Relaxed point defects in SiZn3Al6P4Se8 (I-42m)

Each is one defect in a periodic cell, named by the atoms that it adds and removes. Nearby atoms may have rearranged, and its site needn't be the most stable one. Unless it was free, the lattice is the bulk crystal's, which may come from another functional.

One interstitial P atom (Al24P17Se32Si4Zn12, charge +1), loosely relaxed in r2SCAN:
89
Lattice="0 10.8798 0 10.8798 5.4399 0 2.7199 -2.7199 -16.6162" pbc="T T T"
Zn 10.846 4.435 -16.611
Si 8.076 8.373 -16.597
P 10.435 6.54 -16.001
P 3.994 -1.417 -15.341
P 6.711 1.327 -15.305
P 4.104 4.129 -15.322
P 6.871 6.927 -15.335
P 12.394 7.165 -15.272
P 9.439 9.622 -15.284
P 12.299 12.246 -15.316
P 9.288 3.683 -15.173
Al 2.671 -0.007 -13.998
Al 8.261 5.527 -14.021
Al 10.879 2.571 -13.86
Al 5.441 2.763 -13.948
Al 2.747 5.456 -13.917
Al 5.434 8.193 -13.937
Al 10.819 8.318 -13.88
Al 8.093 10.939 -13.883
Se 4.113 1.29 -12.564
Se 6.73 4.248 -12.557
Se 12.072 4.203 -12.549
Se 4.198 6.734 -12.489
Se 9.656 6.751 -12.47
Se 6.647 9.651 -12.467
Se 12.142 9.732 -12.435
Se 9.593 12.07 -12.383
Zn 8.138 2.775 -11.158
Zn 2.718 8.21 -11.167
Zn 2.701 2.761 -11.143
Zn 8.147 8.193 -11.145
Se 6.718 1.337 -9.758
Se 4.156 4.168 -9.761
Se 9.585 4.183 -9.76
Se 6.73 6.751 -9.766
Se 12.173 6.754 -9.758
Se 4.147 9.632 -9.776
Se 9.589 9.608 -9.758
Se 12.181 12.225 -9.753
Al 2.727 0.03 -8.315
Al 5.439 2.753 -8.296
Al 2.732 5.474 -8.322
Al 8.16 5.473 -8.313
Al 5.438 8.191 -8.337
Al 10.881 8.185 -8.315
Al 8.159 10.913 -8.332
Al 10.881 13.642 -8.309
Se 4.009 1.451 -6.852
Se 1.445 4.032 -6.881
Se 6.87 4.055 -6.856
Se 4.015 6.918 -6.873
Se 9.451 6.904 -6.863
Se 1.451 9.477 -6.864
Se 6.878 9.469 -6.889
Se 9.45 12.333 -6.877
Zn 5.445 5.504 -5.481
Zn 10.888 5.47 -5.506
Zn 5.453 10.887 -5.508
Zn 10.895 10.904 -5.51
Se 9.438 3.938 -4.209
Se 3.977 4.022 -4.163
Se 1.499 6.933 -4.172
Se 6.895 12.378 -4.155
Se 1.477 1.482 -4.129
Se 6.957 6.935 -4.088
Se 9.41 9.446 -4.134
Se 4.09 9.432 -4.02
Al 5.417 2.745 -2.723
Al 8.169 5.35 -2.747
Al 2.749 5.488 -2.712
Al 10.905 8.222 -2.704
Al 2.734 10.907 -2.671
Al 8.252 11.008 -2.74
Al 10.936 13.648 -2.741
Al 5.532 8.142 -2.58
P 9.709 6.588 -1.438
P 6.748 4.087 -1.333
P 1.318 4.195 -1.33
P 4.165 6.736 -1.273
P 1.396 9.524 -1.321
P 6.77 9.84 -1.271
P 4.043 12.318 -1.327
P 9.593 12.314 -1.339
Si 0.093 5.62 -0.081
Zn 2.599 2.736 -0.007
Si 5.336 5.27 -0.002
Zn 2.817 8.196 -0.004
Si 0.06 10.781 -0.01
Zn 8.154 13.632 -0.004

One interstitial P atom (Al24P17Se32Si4Zn12, charge +3), loosely relaxed in r2SCAN:
89
Lattice="0 10.8798 0 10.8798 5.4399 0 2.7199 -2.7199 -16.6162" pbc="T T T"
P 4.029 -1.395 -15.329
P 6.84 1.412 -15.325
P 4.014 4.035 -15.295
P 9.472 4.031 -15.33
P 6.846 6.839 -15.327
P 12.278 6.868 -15.305
P 9.452 9.494 -15.332
P 12.268 12.3 -15.327
Al 2.714 0.003 -13.977
Al 5.447 2.717 -13.957
Al 10.863 2.723 -13.966
Al 8.134 5.4 -13.982
Al 2.795 5.566 -14.012
Al 10.752 8.091 -14.018
Al 5.463 8.185 -14.001
Al 8.153 10.901 -13.967
Se 4.238 1.185 -12.524
Se 6.685 4.178 -12.493
Se 12.097 4.223 -12.513
Se 9.65 6.617 -12.5
Se 4.266 6.681 -12.496
Se 12.223 9.538 -12.487
Se 6.672 9.66 -12.506
Se 9.657 12.103 -12.491
Zn 8.042 8.03 -11.423
Zn 2.846 8.292 -11.424
Zn 8.156 2.701 -11.193
Zn 2.887 2.544 -11.075
P 11.711 10.058 -10.186
Se 6.722 1.282 -9.773
Se 4.219 4.125 -9.765
Se 9.568 4.142 -9.774
Se 12.18 6.658 -9.754
Se 4.107 9.53 -9.75
Se 6.793 6.783 -9.745
Se 9.528 9.495 -9.712
Se 12.277 12.248 -9.711
Al 2.733 -0.048 -8.269
Al 5.464 2.693 -8.266
Al 8.159 5.433 -8.292
Al 5.462 8.164 -8.3
Al 2.875 5.354 -8.205
Al 10.971 8.019 -8.195
Al 8.066 11.012 -8.209
Al 10.743 13.692 -8.21
Se 4.019 1.397 -6.851
Se 6.872 4.015 -6.854
Se 6.886 9.458 -6.857
Se 1.415 4.037 -6.84
Se 9.458 6.832 -6.819
Se 4.066 6.866 -6.826
Se 1.42 9.412 -6.84
Se 9.469 12.287 -6.803
Zn 5.465 5.415 -5.369
Zn 10.88 5.413 -5.363
Zn 5.428 10.871 -5.379
Zn 10.892 10.87 -5.315
Se 1.472 1.477 -4.12
Se 3.95 3.962 -4.118
Se 9.389 3.958 -4.102
Se 1.487 6.932 -4.111
Se 6.914 6.923 -4.108
Se 3.955 9.392 -4.117
Se 9.389 9.392 -4.118
Se 6.911 12.355 -4.124
Al 5.434 2.718 -2.674
Al 2.714 5.439 -2.661
Al 8.149 5.446 -2.658
Al 5.432 8.16 -2.66
Al 10.878 8.165 -2.665
Al 2.718 10.878 -2.672
Al 8.149 10.88 -2.671
Al 10.875 13.604 -2.662
P 1.311 4.126 -1.289
P 6.755 4.113 -1.302
P 4.111 6.755 -1.295
P 9.559 6.768 -1.299
P 1.316 9.561 -1.298
P 6.758 9.562 -1.298
P 4.11 12.202 -1.307
P 9.55 12.203 -1.304
Zn 2.721 2.726 -0.002
Si 5.439 5.435 -0.018
Si 10.88 5.451 -0.02
Zn 2.714 8.161 -0.003
Zn 8.156 8.164 -0.002
Si 5.425 10.878 -0.027
Si 10.864 10.895 -0.017
Zn 8.16 13.599 -0.007

One interstitial P atom (Al24P17Se32Si4Zn12, charge -1), loosely relaxed in r2SCAN:
89
Lattice="0 10.8798 0 10.8798 5.4399 0 2.7199 -2.7199 -16.6162" pbc="T T T"
Zn 10.874 5.458 -16.61
P 4.038 -1.393 -15.376
P 6.838 1.422 -15.358
P 4.034 4.047 -15.365
P 6.819 6.82 -15.427
P 9.487 9.506 -15.423
P 12.258 12.268 -15.382
P 9.446 4.064 -15.331
P 12.264 6.884 -15.33
Al 2.726 0.016 -13.997
Al 10.865 2.708 -14
Al 5.457 2.756 -13.975
Al 2.696 5.428 -13.995
Al 5.459 8.155 -14.02
Al 8.144 10.861 -14.009
Al 8.22 5.568 -13.909
Al 10.746 8.107 -13.912
P 8.738 7.575 -12.764
Se 12.411 3.909 -12.575
Se 10.394 5.943 -12.587
Se 4.289 6.585 -12.574
Se 6.517 9.781 -12.583
Se 4.138 1.325 -12.526
Se 6.736 4.201 -12.523
Se 12.069 9.655 -12.547
Se 9.626 12.11 -12.542
Zn 8.174 2.714 -11.236
Zn 2.656 2.783 -11.231
Zn 2.919 7.989 -11.114
Zn 7.942 8.378 -10.835
Se 4.101 4.158 -9.751
Se 6.746 1.326 -9.736
Se 9.552 4.131 -9.737
Se 12.163 6.789 -9.739
Se 4.159 9.58 -9.717
Se 12.19 12.171 -9.741
Se 6.625 6.751 -9.639
Se 9.568 9.699 -9.647
Al 2.697 0.024 -8.321
Al 5.414 2.74 -8.325
Al 2.704 5.44 -8.275
Al 8.134 5.436 -8.292
Al 10.854 8.184 -8.28
Al 10.883 13.616 -8.307
Al 5.387 8.187 -8.191
Al 8.133 10.96 -8.218
Se 4.002 1.436 -6.876
Se 6.837 4.011 -6.859
Se 9.429 6.867 -6.857
Se 1.42 9.481 -6.867
Se 1.414 4.011 -6.837
Se 3.95 6.871 -6.787
Se 6.847 9.496 -6.8
Se 9.462 12.377 -6.809
Zn 5.422 5.44 -5.442
Zn 10.865 5.45 -5.448
Zn 5.406 10.917 -5.419
Zn 10.877 10.898 -5.448
Se 6.886 6.938 -4.152
Se 1.448 1.487 -4.135
Se 3.947 3.971 -4.146
Se 9.379 3.996 -4.143
Se 1.458 6.934 -4.139
Se 3.939 9.428 -4.133
Se 9.401 9.424 -4.143
Se 6.904 12.373 -4.132
Al 5.427 2.739 -2.693
Al 2.702 5.448 -2.696
Al 8.137 5.476 -2.696
Al 5.421 8.179 -2.687
Al 10.863 8.178 -2.681
Al 2.696 10.9 -2.684
Al 8.145 10.884 -2.687
Al 10.852 13.615 -2.7
P 6.735 4.158 -1.355
P 1.316 4.129 -1.333
P 4.1 6.765 -1.349
P 9.538 6.782 -1.326
P 1.276 9.583 -1.35
P 6.754 9.564 -1.334
P 4.11 12.217 -1.345
P 9.558 12.201 -1.347
Zn 2.681 8.177 -0.074
Si 5.424 10.891 -0.053
Zn 8.139 13.62 -0.091
Zn 2.724 2.734 -0.031
Si 5.432 5.47 -0.036
Si 10.854 5.455 -0.033
Si 10.87 10.88 -0.035

One interstitial P atom (Al24P17Se32Si4Zn12, charge -3), relaxed in r2SCAN:
89
Lattice="0 10.8798 0 10.8798 5.4399 0 2.7199 -2.7199 -16.6162" pbc="T T T"
Si 8.193 2.73 -16.602
Zn 10.886 5.428 -16.569
Si 13.584 8.13 -16.602
Zn 10.885 10.864 -16.507
P 9.245 9.237 -15.593
P 12.528 12.504 -15.598
P 4.164 -1.291 -15.37
P 6.735 6.711 -15.368
P 6.95 1.399 -15.289
P 3.947 4.017 -15.285
P 9.533 3.972 -15.279
P 12.243 6.886 -15.285
P 10.883 10.878 -14.091
Al 2.718 -0.012 -13.992
Al 10.913 2.425 -13.986
Al 5.45 2.709 -13.987
Al 8.179 5.433 -13.987
Al 2.441 5.456 -13.988
Al 5.451 8.151 -13.99
Al 10.869 8.438 -13.99
Al 8.459 10.855 -13.982
Se 4.35 1.084 -12.553
Se 12.102 4.142 -12.59
Se 6.539 4.342 -12.554
Se 4.088 6.723 -12.577
Se 9.675 6.728 -12.59
Se 6.811 9.584 -12.578
Se 12.47 9.296 -12.239
Se 9.309 12.456 -12.227
Zn 8.211 8.121 -11.252
Zn 2.69 8.19 -11.255
Zn 3.001 2.448 -11.042
Zn 7.893 2.984 -11.043
Se 9.608 9.561 -9.781
Se 12.174 12.192 -9.776
Se 6.666 1.329 -9.665
Se 4.221 4.097 -9.658
Se 9.539 4.239 -9.695
Se 12.231 6.65 -9.666
Se 6.754 6.75 -9.74
Se 4.12 9.562 -9.726
Al 8.173 10.867 -8.359
Al 2.724 5.447 -8.347
Al 5.444 8.156 -8.318
Al 10.905 8.152 -8.326
Al 10.859 13.615 -8.35
Al 2.733 -0.061 -8.218
Al 5.444 2.709 -8.168
Al 8.144 5.491 -8.243
Se 1.426 4.046 -6.882
Se 4.036 6.837 -6.869
Se 6.887 9.452 -6.888
Se 9.455 12.297 -6.903
Se 4.004 1.388 -6.76
Se 6.903 4.024 -6.779
Se 9.46 6.921 -6.829
Se 1.385 9.4 -6.817
Zn 10.879 10.911 -5.451
Zn 5.432 5.414 -5.41
Zn 10.833 5.432 -5.446
Zn 5.506 10.865 -5.424
Se 1.437 1.484 -4.208
Se 4.018 9.365 -4.209
Se 3.973 3.951 -4.092
Se 9.41 3.957 -4.089
Se 1.469 6.908 -4.098
Se 6.935 6.858 -4.134
Se 9.399 9.462 -4.148
Se 6.935 12.347 -4.089
Al 2.729 10.867 -2.822
Al 5.436 8.082 -2.716
Al 10.895 8.22 -2.73
Al 5.465 2.708 -2.618
Al 2.719 5.429 -2.646
Al 8.197 5.436 -2.611
Al 8.139 10.863 -2.609
Al 10.872 13.594 -2.616
P 9.609 6.858 -1.368
P 6.727 9.442 -1.363
P 1.4 9.591 -1.407
P 4.061 12.146 -1.411
P 1.338 4.108 -1.302
P 6.786 4.116 -1.266
P 4.111 6.744 -1.301
P 9.551 12.182 -1.265
Si 0.194 0.174 -0.153
Si 5.264 10.684 -0.151
Zn 2.853 2.782 -0.017
Zn 2.605 8.076 -0.01

One interstitial P atom (Al24P17Se32Si4Zn12, charge +2, atomic moments summing to 0.6 μB), loosely relaxed in r2SCAN:
89
Lattice="0 10.8798 0 10.8798 5.4399 0 2.7199 -2.7199 -16.6162" pbc="T T T"
P 12.295 6.818 -15.354
P 4.039 -1.411 -15.332
P 6.853 1.394 -15.326
P 4.066 4.021 -15.34
P 9.482 4.017 -15.325
P 6.855 6.829 -15.325
P 9.466 9.472 -15.339
P 12.284 12.284 -15.336
Al 2.729 -0.004 -13.979
Al 5.458 2.706 -13.96
Al 10.889 2.711 -13.966
Al 8.153 5.402 -13.971
Al 2.799 5.499 -14.041
Al 10.821 8.084 -14.048
Al 5.457 8.162 -13.988
Al 8.167 10.875 -13.968
Se 12.303 9.454 -12.664
Se 4.242 1.188 -12.524
Se 6.693 4.175 -12.495
Se 12.108 4.217 -12.514
Se 9.657 6.647 -12.512
Se 4.23 6.672 -12.503
Se 6.683 9.641 -12.508
Se 9.651 12.109 -12.498
Zn 8.071 8.051 -11.358
Zn 2.82 8.271 -11.362
Zn 8.16 2.706 -11.173
Zn 2.843 2.591 -11.102
P 11.503 10.271 -10.338
Se 6.713 1.298 -9.755
Se 4.174 4.143 -9.764
Se 9.565 4.156 -9.756
Se 12.176 6.699 -9.748
Se 6.758 6.767 -9.746
Se 4.123 9.559 -9.744
Se 9.419 9.472 -9.584
Se 12.294 12.363 -9.583
Al 2.721 -0.021 -8.274
Al 5.447 2.729 -8.279
Al 8.154 5.455 -8.287
Al 5.434 8.155 -8.288
Al 2.797 5.357 -8.218
Al 10.964 8.08 -8.204
Al 8.033 11.001 -8.177
Al 10.751 13.725 -8.173
Se 4.022 1.414 -6.854
Se 6.876 4.021 -6.851
Se 1.427 4.018 -6.797
Se 4.055 6.845 -6.818
Se 9.46 6.84 -6.814
Se 1.429 9.451 -6.805
Se 6.842 9.452 -6.822
Se 9.456 12.297 -6.788
Zn 5.468 5.423 -5.38
Zn 10.87 5.43 -5.367
Zn 5.418 10.885 -5.377
Zn 10.884 10.867 -5.335
Se 1.478 1.471 -4.112
Se 9.397 3.945 -4.108
Se 3.969 3.954 -4.114
Se 1.489 6.919 -4.11
Se 6.931 6.917 -4.115
Se 3.956 9.392 -4.113
Se 9.391 9.389 -4.108
Se 6.915 12.353 -4.11
Al 5.44 2.713 -2.664
Al 2.731 5.432 -2.667
Al 8.159 5.43 -2.67
Al 5.446 8.153 -2.674
Al 10.884 8.156 -2.666
Al 2.719 10.872 -2.667
Al 8.154 10.874 -2.662
Al 10.884 13.596 -2.664
P 1.326 4.116 -1.304
P 6.766 4.109 -1.303
P 4.134 6.75 -1.307
P 9.564 6.749 -1.314
P 6.761 9.548 -1.3
P 1.322 9.553 -1.3
P 4.116 12.192 -1.306
P 9.562 12.194 -1.304
Si 0.004 0.001 -0.023
Zn 2.724 2.717 -0.005
Si 0.007 5.438 -0.024
Si 5.447 5.425 -0.016
Zn 8.158 8.133 -0.016
Zn 2.737 8.156 -0.02
Si 5.433 10.869 -0.026
Zn 8.164 13.59 -0.009

One interstitial P atom (Al24P17Se32Si4Zn12, charge -2, atomic moments summing to 0.5 μB), relaxed in r2SCAN:
89
Lattice="0 10.8798 0 10.8798 5.4399 0 2.7199 -2.7199 -16.6162" pbc="T T T"
Si 8.186 2.722 -16.605
Zn 10.884 5.432 -16.581
Si 13.588 8.138 -16.605
Zn 10.884 10.868 -16.54
P 9.27 9.264 -15.52
P 12.503 12.477 -15.523
P 4.121 -1.326 -15.372
P 6.777 6.752 -15.37
P 6.936 1.39 -15.292
P 3.963 4.032 -15.295
P 9.531 3.973 -15.291
P 12.243 6.888 -15.293
P 10.884 10.874 -14.079
Al 2.706 -0.013 -13.988
Al 10.893 2.467 -13.955
Al 5.447 2.71 -13.984
Al 2.488 5.436 -13.953
Al 8.192 5.438 -13.987
Al 5.449 8.153 -13.987
Al 10.885 8.396 -13.957
Al 8.411 10.871 -13.95
Se 4.321 1.106 -12.555
Se 12.103 4.146 -12.569
Se 6.574 4.318 -12.559
Se 4.112 6.717 -12.56
Se 9.674 6.722 -12.568
Se 6.782 9.596 -12.563
Se 12.452 9.317 -12.234
Se 9.327 12.433 -12.228
Zn 8.186 8.119 -11.24
Zn 2.706 8.192 -11.233
Zn 2.985 2.462 -11.013
Zn 7.909 2.968 -11.014
Se 9.6 9.553 -9.785
Se 12.179 12.19 -9.778
Se 6.666 1.32 -9.67
Se 4.226 4.1 -9.666
Se 9.548 4.236 -9.696
Se 12.226 6.645 -9.673
Se 6.748 6.739 -9.744
Se 4.132 9.571 -9.729
Al 8.175 10.862 -8.353
Al 2.727 5.446 -8.344
Al 10.903 8.149 -8.324
Al 5.446 8.153 -8.319
Al 10.867 13.611 -8.343
Al 2.735 -0.064 -8.22
Al 5.447 2.707 -8.17
Al 8.145 5.489 -8.242
Se 1.433 4.037 -6.885
Se 4.026 6.849 -6.872
Se 6.891 9.443 -6.888
Se 9.455 12.297 -6.9
Se 4.003 1.391 -6.766
Se 6.907 4.017 -6.781
Se 9.463 6.916 -6.828
Se 1.394 9.397 -6.816
Zn 10.845 5.431 -5.452
Zn 10.886 10.905 -5.468
Zn 5.43 5.424 -5.438
Zn 5.5 10.857 -5.443
Se 1.442 1.486 -4.2
Se 4.012 9.368 -4.202
Se 9.407 9.455 -4.155
Se 3.972 3.963 -4.106
Se 9.409 3.956 -4.104
Se 1.472 6.903 -4.106
Se 6.926 6.867 -4.143
Se 6.928 12.346 -4.106
Al 2.727 10.869 -2.818
Al 5.457 2.714 -2.651
Al 2.72 5.43 -2.651
Al 5.436 8.092 -2.718
Al 10.892 8.212 -2.729
Al 8.184 5.437 -2.645
Al 8.148 10.866 -2.644
Al 10.875 13.591 -2.647
P 9.591 6.842 -1.375
P 6.741 9.463 -1.373
P 1.389 9.582 -1.411
P 4.066 12.16 -1.414
P 1.332 4.111 -1.302
P 6.782 4.113 -1.285
P 4.119 6.744 -1.303
P 9.552 12.186 -1.284
Si 0.154 0.138 -0.169
Si 5.301 10.727 -0.169
Zn 2.824 2.761 -0.01
Zn 2.636 8.105 -0.01

One interstitial Zn atom (Al24P16Se32Si4Zn13, charge +2), relaxed in r2SCAN:
89
Lattice="0 10.8798 0 10.8798 5.4399 0 2.7199 -2.7199 -16.6162" pbc="T T T"
P 4.036 -1.402 -15.331
P 6.843 1.405 -15.326
P 4.039 4.029 -15.327
P 9.475 4.032 -15.331
P 6.847 6.837 -15.332
P 12.288 6.843 -15.328
P 9.476 9.472 -15.343
P 12.287 12.282 -15.343
Al 2.731 0.009 -13.973
Al 5.442 2.718 -13.961
Al 10.945 2.776 -14.008
Al 8.153 5.426 -13.975
Al 2.78 5.498 -14.008
Al 10.818 8.099 -14.006
Al 5.442 8.157 -13.989
Al 8.104 10.817 -14.008
Se 12.24 9.519 -12.56
Se 9.52 12.242 -12.558
Se 4.204 1.239 -12.511
Se 6.677 4.201 -12.511
Se 12.132 4.217 -12.501
Se 4.219 6.686 -12.501
Se 9.631 6.657 -12.5
Se 6.664 9.63 -12.502
Zn 8.075 8.075 -11.272
Zn 2.817 8.249 -11.272
Zn 2.816 2.629 -11.063
Zn 8.066 2.815 -11.063
Zn 10.881 10.883 -11.076
Se 6.701 1.287 -9.754
Se 4.183 4.15 -9.751
Se 9.59 4.181 -9.751
Se 12.173 6.696 -9.755
Se 6.728 6.727 -9.747
Se 9.479 9.473 -9.688
Se 4.159 9.592 -9.741
Se 12.287 12.288 -9.689
Al 2.731 -0.014 -8.281
Al 5.442 2.717 -8.265
Al 8.148 5.45 -8.281
Al 5.442 8.155 -8.298
Al 2.787 5.38 -8.249
Al 10.947 8.09 -8.248
Al 8.093 10.937 -8.249
Al 10.817 13.664 -8.247
Se 4.014 6.867 -6.85
Se 6.867 9.448 -6.853
Se 4.007 1.423 -6.846
Se 1.426 4.015 -6.849
Se 6.875 4.011 -6.846
Se 9.454 6.872 -6.847
Se 1.429 9.443 -6.847
Se 9.456 12.299 -6.847
Zn 5.44 5.428 -5.415
Zn 10.873 5.431 -5.409
Zn 5.427 10.873 -5.416
Zn 10.872 10.869 -5.396
Se 1.468 1.468 -4.123
Se 3.965 3.963 -4.118
Se 9.404 3.96 -4.12
Se 1.471 6.907 -4.122
Se 6.91 6.905 -4.12
Se 3.963 9.4 -4.118
Se 9.401 9.399 -4.118
Se 6.908 12.346 -4.126
Al 5.44 2.714 -2.674
Al 2.721 5.437 -2.669
Al 8.16 5.437 -2.672
Al 5.439 8.154 -2.672
Al 10.882 8.158 -2.669
Al 2.72 10.879 -2.672
Al 8.156 10.88 -2.673
Al 10.881 13.598 -2.672
P 1.319 4.12 -1.302
P 6.759 4.116 -1.308
P 4.121 6.755 -1.302
P 9.558 6.759 -1.305
P 1.323 9.556 -1.307
P 6.762 9.555 -1.307
P 4.119 12.198 -1.305
P 9.559 12.198 -1.306
Si 0.01 0.006 -0.029
Zn 2.72 2.721 -0.009
Si 5.442 5.432 -0.022
Zn 2.721 8.158 -0.009
Zn 8.161 8.16 -0.008
Si 5.433 10.868 -0.03
Si 10.877 10.883 -0.022
Zn 8.16 13.6 -0.019

One interstitial Al atom (Al25P16Se32Si4Zn12, charge +3), relaxed in r2SCAN:
89
Lattice="0 10.8798 0 10.8798 5.4399 0 2.7199 -2.7199 -16.6162" pbc="T T T"
P 4.025 -1.388 -15.313
P 6.839 1.42 -15.325
P 4.024 4.065 -15.326
P 9.466 4.06 -15.349
P 6.839 6.874 -15.313
P 12.279 6.868 -15.345
P 9.464 9.489 -15.319
P 12.28 12.318 -15.318
Al 2.795 0.115 -14.019
Al 5.433 2.744 -13.991
Al 10.775 2.664 -14.021
Al 8.07 5.37 -14.02
Al 2.723 5.48 -13.972
Al 5.431 8.182 -13.951
Al 10.966 8.262 -14.019
Al 8.142 10.887 -13.972
Se 4.221 1.272 -12.486
Se 12.227 4.106 -12.532
Se 6.647 4.213 -12.485
Se 4.19 6.705 -12.499
Se 9.517 6.818 -12.53
Se 6.673 9.66 -12.502
Se 12.119 9.696 -12.489
Se 9.629 12.109 -12.489
Zn 8.051 2.629 -11.297
Zn 2.824 2.861 -11.299
Al 10.874 5.463 -11.088
Zn 2.838 8.054 -11.003
Zn 8.023 8.306 -11.011
Se 6.671 6.746 -9.75
Se 9.58 9.663 -9.75
Se 6.726 1.32 -9.741
Se 9.49 4.077 -9.703
Se 4.138 4.17 -9.739
Se 12.254 6.853 -9.703
Se 4.19 9.619 -9.749
Se 12.158 12.142 -9.747
Al 5.434 2.746 -8.296
Al 2.724 5.441 -8.265
Al 8.136 10.926 -8.268
Al 2.802 -0.066 -8.224
Al 8.059 5.556 -8.222
Al 5.432 8.183 -8.243
Al 10.768 8.274 -8.222
Al 10.976 13.538 -8.22
Se 3.993 1.463 -6.858
Se 6.865 4.033 -6.853
Se 1.411 4.02 -6.842
Se 3.992 6.888 -6.838
Se 9.444 6.885 -6.83
Se 1.415 9.491 -6.828
Se 6.862 9.489 -6.837
Se 9.445 12.355 -6.846
Zn 5.424 5.469 -5.4
Zn 10.868 5.472 -5.351
Zn 5.425 10.912 -5.399
Zn 10.866 10.914 -5.394
Se 1.475 1.506 -4.112
Se 3.96 3.987 -4.119
Se 9.392 3.984 -4.115
Se 1.467 6.942 -4.12
Se 6.906 6.936 -4.122
Se 3.955 9.433 -4.119
Se 9.396 9.432 -4.123
Se 6.903 12.381 -4.119
Al 5.429 2.738 -2.666
Al 2.712 5.463 -2.673
Al 8.144 5.463 -2.669
Al 5.429 8.18 -2.675
Al 10.871 8.191 -2.67
Al 2.712 10.9 -2.661
Al 8.15 10.906 -2.672
Al 10.875 13.625 -2.665
P 1.318 4.141 -1.302
P 6.754 4.135 -1.299
P 4.11 6.782 -1.304
P 9.551 6.784 -1.308
P 1.313 9.583 -1.291
P 6.753 9.579 -1.308
P 4.112 12.218 -1.292
P 9.548 12.228 -1.301
Zn 2.714 2.74 -0.003
Si 5.42 5.448 -0.033
Si 0.005 5.476 -0.034
Si 10.868 5.471 -0.022
Zn 2.719 8.182 -0.003
Zn 8.156 8.184 -0.028
Si 5.438 10.892 -0.022
Zn 8.155 13.622 -0.001

One interstitial Si atom (Al24P16Se32Si5Zn12, charge +4), relaxed in r2SCAN:
89
Lattice="0 10.8798 0 10.8798 5.4399 0 2.7199 -2.7199 -16.6162" pbc="T T T"
P 9.482 4.06 -15.377
P 12.294 6.864 -15.378
P 4.031 -1.394 -15.312
P 6.857 1.417 -15.336
P 4.035 4.068 -15.336
P 6.863 6.874 -15.31
P 9.479 9.471 -15.319
P 12.295 12.333 -15.318
Al 2.83 0.152 -14.051
Al 5.446 2.741 -14.018
Al 10.753 2.65 -14.045
Al 8.069 5.333 -14.047
Al 2.737 5.486 -13.986
Al 5.447 8.181 -13.956
Al 11.024 8.276 -14.047
Al 8.159 10.88 -13.988
Se 4.26 1.256 -12.497
Se 12.206 4.149 -12.492
Se 6.636 4.225 -12.499
Se 4.194 6.715 -12.509
Se 9.572 6.783 -12.489
Se 6.701 9.651 -12.512
Se 12.133 9.704 -12.495
Se 9.643 12.099 -12.495
Zn 8.031 2.614 -11.369
Zn 2.865 2.865 -11.37
Si 10.884 5.461 -11.11
Zn 2.878 8.042 -10.975
Zn 8.017 8.327 -10.978
Se 6.761 1.34 -9.758
Se 4.129 4.148 -9.757
Se 9.543 4.117 -9.779
Se 6.668 6.745 -9.771
Se 12.224 6.811 -9.784
Se 4.228 9.625 -9.769
Se 9.596 9.679 -9.768
Se 12.176 12.131 -9.772
Al 5.447 2.746 -8.317
Al 2.736 5.431 -8.276
Al 8.153 10.94 -8.274
Al 2.841 -0.096 -8.229
Al 8.05 5.593 -8.223
Al 5.448 8.184 -8.24
Al 10.741 8.294 -8.218
Al 11.033 13.518 -8.222
Se 3.994 1.471 -6.885
Se 1.421 4.003 -6.861
Se 6.891 4.028 -6.882
Se 4.004 6.878 -6.851
Se 9.464 12.379 -6.867
Se 9.463 6.876 -6.835
Se 1.438 9.493 -6.842
Se 6.88 9.498 -6.848
Zn 5.448 5.47 -5.404
Zn 5.432 10.916 -5.403
Zn 10.88 10.919 -5.397
Zn 10.899 5.468 -5.335
Se 1.502 1.511 -4.125
Se 3.979 3.986 -4.137
Se 9.413 3.979 -4.131
Se 1.485 6.944 -4.135
Se 6.928 6.936 -4.134
Se 3.965 9.434 -4.133
Se 9.411 9.435 -4.138
Se 6.914 12.387 -4.138
Al 5.44 2.736 -2.677
Al 2.73 5.462 -2.69
Al 8.161 5.455 -2.684
Al 5.443 8.178 -2.693
Al 10.889 8.193 -2.686
Al 2.73 10.901 -2.667
Al 8.164 10.914 -2.69
Al 10.893 13.624 -2.673
P 1.334 4.142 -1.316
P 6.77 4.128 -1.31
P 4.124 6.783 -1.317
P 9.569 6.781 -1.328
P 1.331 9.584 -1.296
P 6.765 9.583 -1.33
P 4.126 12.218 -1.293
P 9.559 12.235 -1.309
Si 5.431 5.442 -0.055
Si 0.024 5.483 -0.056
Zn 8.168 8.182 -0.068
Zn 2.719 2.74 -0.008
Si 10.88 5.475 -0.038
Zn 2.733 8.18 -0.01
Si 5.454 10.885 -0.036
Zn 8.165 13.622 0
